Relaxed point defects in AlTa2O6 (P42/mnm)

Each is one defect in a periodic cell, named by the atoms that it adds and removes. Nearby atoms may have rearranged, and its site needn't be the most stable one. Unless it was free, the lattice is the bulk crystal's, which may come from another functional.

One Ta vacancy (Al10O60Ta19, net moment 1 μB), relaxed in r2SCAN:
89
Lattice="4.6315 0 -8.9798 0 9.263 -8.9798 4.6315 -13.8945 26.9395" pbc="T T T"
O 3.209 7.812 -12.009
Ta 4.633 4.618 -11.948
O 3.744 5.53 -10.449
Ta 2.298 6.985 -10.404
O 3.288 3.342 -8.977
Al 4.641 4.622 -8.986
O 3.693 0.921 -7.703
O 5.53 3.714 -7.51
O 3.757 5.53 -7.532
Ta 4.587 4.665 -6.043
O 6.096 1.493 -5.879
O 3.203 3.243 -5.914
O 1.432 6.024 -5.92
Al 2.327 2.324 -4.492
O 0.931 3.692 -4.494
O 5.662 -1.025 -4.374
O 3.594 1.04 -4.356
Ta 4.601 -0.031 -3.303
O 6.047 1.438 -3.025
O 1.365 1.456 -3.009
O 3.177 3.281 -3.013
O 5.552 -0.873 -1.478
O 3.743 0.901 -1.475
Ta 2.422 2.295 -1.478
O 0.888 3.719 -1.456
O 5.962 -3.319 -0.013
O 3.355 -1.351 -0.032
Al 4.656 0.016 -0.049
O 1.383 1.4 -0.023
O 3.248 3.255 -0.02
O 0.938 -0.925 1.257
Ta 6.942 -2.309 1.441
Ta 2.2 -2.192 1.449
O 5.542 -0.89 1.411
O 3.724 0.884 1.413
Ta 2.218 2.17 1.618
O 6.04 -3.21 3.045
O 7.858 -1.416 3.038
Ta 4.605 -0.02 3.024
O 3.231 -1.438 3.067
Al 6.928 -6.903 4.509
O 5.557 -5.532 4.517
O 3.706 -3.697 4.491
Al 2.295 -2.315 4.494
Al 6.959 -2.302 4.484
O 5.637 -0.987 4.474
O 3.656 1.008 4.501
O 1.454 -3.27 5.946
O 6.043 -3.195 5.937
O 3.272 -1.461 5.939
Ta 4.646 -0.018 5.905
Ta 4.658 -4.568 6.018
Ta 6.918 -7.042 7.506
O 5.515 -5.538 7.51
O 3.726 -3.734 7.532
O 8.349 -3.743 7.535
Ta 2.255 -2.248 7.531
O 6.005 -7.885 8.956
O 7.863 -6.03 8.954
Al 4.59 -4.646 9.002
Al 9.246 -4.632 9.002
O 5.914 -3.29 8.972
O 3.32 -1.325 8.971
O 8.37 -8.344 10.44
O 5.53 -5.521 10.413
O 3.715 -3.739 10.416
Ta 7.041 -6.804 10.61
O 6.031 -7.882 11.994
O 3.227 -6.013 12.003
Ta 4.645 -4.612 12.03
O 7.795 -6.12 12.086
O 8.339 -8.365 13.481
Al 6.966 -6.99 13.504
O 5.601 -5.641 13.491
O 3.626 -3.641 13.473
O 7.857 -10.69 14.922
O 6.066 -7.875 14.915
O 3.191 -6.027 14.936
Ta 4.625 -4.618 14.909
O 5.537 -10.166 16.502
O 3.742 -8.37 16.504
O 5.517 -5.525 16.504
Ta 6.954 -11.573 16.558
Al 4.658 -9.276 17.93
O 5.99 -7.975 17.94
Ta 7.061 -11.708 19.423
O 5.521 -10.161 19.409
Ta 4.681 -9.288 20.887
O 6.033 -12.46 21.035

One Al vacancy (Al9O60Ta20, net moment 1 μB), relaxed in r2SCAN:
89
Lattice="4.6315 0 -8.9798 0 9.263 -8.9798 4.6315 -13.8945 26.9395" pbc="T T T"
Ta 4.608 4.622 -12.035
O 3.221 7.803 -12.044
O 3.733 5.493 -10.408
Ta 2.332 6.886 -10.404
O 3.303 3.297 -8.987
Al 4.648 4.602 -8.948
O 5.548 3.707 -7.535
O 3.738 5.505 -7.539
Ta 2.359 6.872 -7.534
O 3.639 0.974 -7.368
Ta 4.612 -0.035 -6.156
O 6.054 1.378 -5.957
O 3.195 3.224 -5.912
O 1.392 6.018 -5.918
O 5.545 -0.943 -4.491
O 3.693 0.915 -4.456
Al 2.35 2.285 -4.506
O 0.988 3.616 -4.469
O 3.231 3.202 -3.054
Ta 4.611 -0.063 -3.027
O 1.432 1.402 -3.03
O 6.054 1.367 -3.027
O 3.739 0.899 -1.482
Ta 2.321 2.343 -1.492
O 0.911 3.729 -1.456
O 5.507 -0.91 -1.449
O 5.945 -3.317 0.003
O 3.291 -1.335 0.001
Al 4.615 0.007 -0.001
O 1.486 1.458 -0.024
O 3.284 3.267 -0.005
Ta 6.917 -2.319 1.448
O 5.521 -0.907 1.433
O 3.737 0.894 1.436
Ta 2.269 2.305 1.503
O 0.957 -1.005 1.61
Ta 4.59 -0.041 3.043
O 6.055 -3.231 3.053
O 3.202 -1.422 3.066
O 7.852 -1.448 3.054
Ta 4.624 -4.644 3.154
O 5.683 -5.701 4.497
O 3.562 -3.587 4.496
Al 2.255 -2.296 4.492
Al 6.957 -2.336 4.488
O 5.608 -1.002 4.484
O 3.63 0.988 4.482
Al 2.33 2.282 4.487
Ta 4.649 -4.611 5.835
O 1.359 -3.192 5.933
O 6.024 -3.199 5.91
O 3.169 -1.393 5.928
Ta 4.611 -0.007 5.933
O 8.274 -3.661 7.362
Ta 6.919 -6.919 7.468
O 5.521 -5.555 7.545
Ta 2.343 -2.366 7.529
O 3.709 -3.742 7.555
O 5.965 -7.923 8.981
O 7.771 -6.123 8.995
Al 4.625 -4.657 8.956
O 5.942 -3.313 8.983
O 3.278 -1.327 8.983
O 8.324 -8.384 10.448
O 3.723 -3.747 10.433
Ta 6.933 -6.982 10.464
O 5.511 -5.542 10.45
O 6.006 -7.856 12.031
O 3.235 -6.066 12.001
O 7.805 -6.058 12.011
Ta 4.636 -4.606 12.011
O 5.558 -5.567 13.445
O 8.245 -8.277 13.455
Al 6.895 -6.949 13.486
O 3.686 -3.72 13.459
O 7.821 -10.66 14.893
O 6.039 -7.882 14.893
O 3.23 -6.072 14.933
Ta 4.644 -4.631 15.126
O 5.608 -5.624 16.348
Ta 6.899 -11.557 16.519
O 5.493 -10.158 16.522
O 3.709 -8.367 16.513
Al 4.579 -9.249 17.958
O 5.931 -7.951 17.97
Ta 6.915 -11.539 19.396
O 5.497 -10.154 19.396
O 6.02 -12.467 21.027
Ta 4.631 -9.277 21.028

One O vacancy (Al10O59Ta20), relaxed in r2SCAN:
89
Lattice="4.6315 0 -8.9798 0 9.263 -8.9798 4.6315 -13.8945 26.9395" pbc="T T T"
Ta 4.645 4.636 -12.056
O 3.246 7.865 -12.049
O 3.763 5.541 -10.442
Ta 2.343 6.946 -10.316
O 3.315 3.315 -8.989
Al 4.657 4.644 -9.03
Al 0.028 9.236 -9.002
O 5.59 3.742 -7.635
Ta 2.381 6.905 -7.633
O 3.799 0.941 -7.542
O 3.785 5.493 -7.507
Ta 5.129 0.4 -6.13
Ta 4.774 4.447 -6.037
O 3.254 3.205 -5.931
O 1.427 6.047 -5.91
O 5.69 -0.811 -4.522
O 3.846 1.025 -4.548
Al 2.372 2.304 -4.485
O 1.004 3.617 -4.491
Ta 4.584 -0.025 -3.104
O 1.493 1.386 -3.063
O 6.081 1.461 -3.011
O 3.228 3.233 -3.038
O 5.588 -0.852 -1.51
O 3.799 0.937 -1.534
O 0.908 3.729 -1.49
Ta 2.36 2.356 -1.383
Al 4.72 0.06 -0.06
O 1.368 1.318 -0.101
O 3.291 3.293 -0.08
O 5.965 -3.279 -0.023
O 3.406 -1.247 -0.018
O 3.823 1 1.288
O 0.969 -0.902 1.416
Ta 6.898 -2.258 1.465
O 5.528 -0.849 1.454
Ta 2.203 2.127 1.714
Ta 4.35 0.127 2.937
O 6.052 -3.244 3.045
O 3.245 -1.435 3.058
O 7.835 -1.405 3.055
O 5.537 -0.904 4.444
O 3.729 -3.74 4.451
Al 2.353 -2.325 4.462
Al 6.911 -2.274 4.468
O 5.642 -5.518 4.623
O 3.722 0.994 4.65
O 1.428 -3.192 5.894
O 6.018 -3.147 5.934
O 3.266 -1.465 5.916
Ta 4.593 -4.557 5.989
Ta 6.964 -6.958 7.495
O 5.552 -5.505 7.509
O 8.375 -3.74 7.543
Ta 2.314 -2.271 7.52
O 3.737 -3.718 7.554
O 6.058 -7.875 8.931
O 7.898 -5.998 8.999
Al 4.622 -4.661 9.014
O 5.974 -3.328 8.979
O 3.309 -1.329 8.982
O 8.345 -8.373 10.432
O 5.52 -5.537 10.423
O 3.725 -3.725 10.425
Ta 7.004 -6.883 10.616
O 5.969 -7.846 11.995
O 7.825 -6.079 12.039
Ta 4.616 -4.599 12.021
O 3.231 -6.03 12.097
O 8.261 -8.281 13.458
Al 6.938 -6.964 13.504
Al 2.36 -6.922 13.514
O 5.619 -5.636 13.475
O 3.647 -3.614 13.493
O 7.819 -10.649 14.907
O 6.092 -7.879 14.926
O 3.25 -6.015 14.949
Ta 4.7 -4.604 14.894
Ta 4.76 -9.304 14.959
Ta 7 -11.606 16.518
O 5.533 -10.19 16.543
O 3.739 -8.375 16.486
O 5.534 -5.553 16.508
Al 4.6 -9.263 17.979
O 5.913 -7.996 17.962
Ta 6.94 -11.597 19.397
O 5.536 -10.193 19.407
O 6.104 -12.502 21.027
Ta 4.674 -9.235 20.998
